Relaxed structures from a DFT study of the etch step *GaF + HF(g) → *GaF-F + H (on 1 N) (HF splitting its H-F bond; once the site has reacted with 1 HF) on bare GaN(10-10)

They can include metastable forms, forms that only their symmetry keeps from distorting, and reference structures, such as a clean host or a free molecule. Many lattices were held, and may come from another functional. Learned potentials proposed many of the starting structures, and made any amorphous part.

A slab (2 F, 48 Ga, 2 H and 48 N atoms), relaxed in r2SCAN+rVV10 with the first 48 atoms held:
100
Lattice="10.8451 0 0 -4.9375 9.0948 0 0 0 22.5" pbc="T T F"
N 8.517 0.959 6
N 0.464 2.475 6
N 3.256 3.991 6
N 6.048 5.507 6
N -2.005 7.022 6
N 0.787 8.538 6
Ga 1.319 0.9 6.248
Ga 4.111 2.416 6.248
Ga 6.903 3.932 6.249
Ga -1.15 5.448 6.248
Ga 1.642 6.963 6.248
Ga 4.434 8.479 6.248
Ga 6.825 0.746 6.797
Ga -1.228 2.262 6.797
Ga 1.564 3.777 6.797
Ga 4.356 5.293 6.797
Ga -3.697 6.809 6.797
Ga -0.904 8.325 6.797
N 3.105 0.939 6.881
N 5.897 2.455 6.882
N -2.155 3.97 6.882
N 0.637 5.486 6.881
N 3.429 7.002 6.882
N -4.624 8.518 6.882
N 7.118 0.207 8.729
N -0.935 1.723 8.729
N 1.857 3.238 8.729
N 4.649 4.754 8.729
N -3.404 6.27 8.729
N -0.612 7.786 8.729
Ga -0.011 0.02 8.779
Ga 2.781 1.536 8.779
Ga 5.574 3.052 8.779
Ga -2.48 4.567 8.779
Ga 0.313 6.083 8.779
Ga 3.105 7.599 8.779
N 1.699 0.199 9.649
Ga 8.215 1.515 9.622
N 4.491 1.715 9.649
Ga 0.163 3.03 9.622
N 7.283 3.232 9.65
Ga 2.955 4.546 9.622
N -0.77 4.747 9.649
Ga 5.747 6.062 9.622
N 2.023 6.262 9.649
Ga -2.306 7.577 9.622
N 4.815 7.778 9.649
Ga 0.486 9.093 9.622
Ga 1.398 0.759 11.493
N 8.507 0.954 11.483
Ga 4.197 2.269 11.512
N 0.461 2.474 11.482
Ga 6.973 3.784 11.508
N 3.26 3.988 11.485
Ga -1.077 5.326 11.497
N 6.055 5.508 11.475
Ga 1.723 6.83 11.514
N -1.998 7.034 11.476
Ga 4.499 8.333 11.511
N 0.78 8.533 11.478
Ga 9.589 2.284 12.336
Ga 1.548 3.814 12.337
Ga 6.789 0.756 12.396
N 3.079 0.956 12.397
N 5.887 2.479 12.406
N -2.154 4 12.409
Ga 4.348 5.332 12.358
N 0.609 5.507 12.419
Ga -3.698 6.843 12.355
N 3.415 7.029 12.42
Ga -0.91 8.35 12.412
N -4.631 8.553 12.405
N 7.111 0.183 14.246
N 1.866 3.193 14.242
N 4.684 4.722 14.242
N -3.4 6.266 14.207
Ga 2.874 1.501 14.275
N 9.922 1.696 14.261
Ga 8.295 4.542 14.274
Ga 0.366 6.156 14.296
N -0.608 7.802 14.255
Ga 5.884 9.054 14.281
Ga 5.581 2.988 14.353
Ga 3.107 7.591 14.384
Ga 0.108 3.133 14.845
Ga 8.106 1.63 14.902
Ga 2.906 4.667 14.87
Ga 5.679 6.203 14.891
N 1.714 0.172 15.128
N 7.291 3.233 15.146
N -0.777 4.76 15.123
N 2.037 6.223 15.12
Ga -2.293 7.561 15.135
Ga 5.378 0.091 15.222
N 4.474 1.729 15.155
N 4.824 7.785 15.158
H 1.588 0.42 16.112
H -0.946 5.046 16.093
F -2.113 6.824 16.757
F 0.899 8.604 16.839
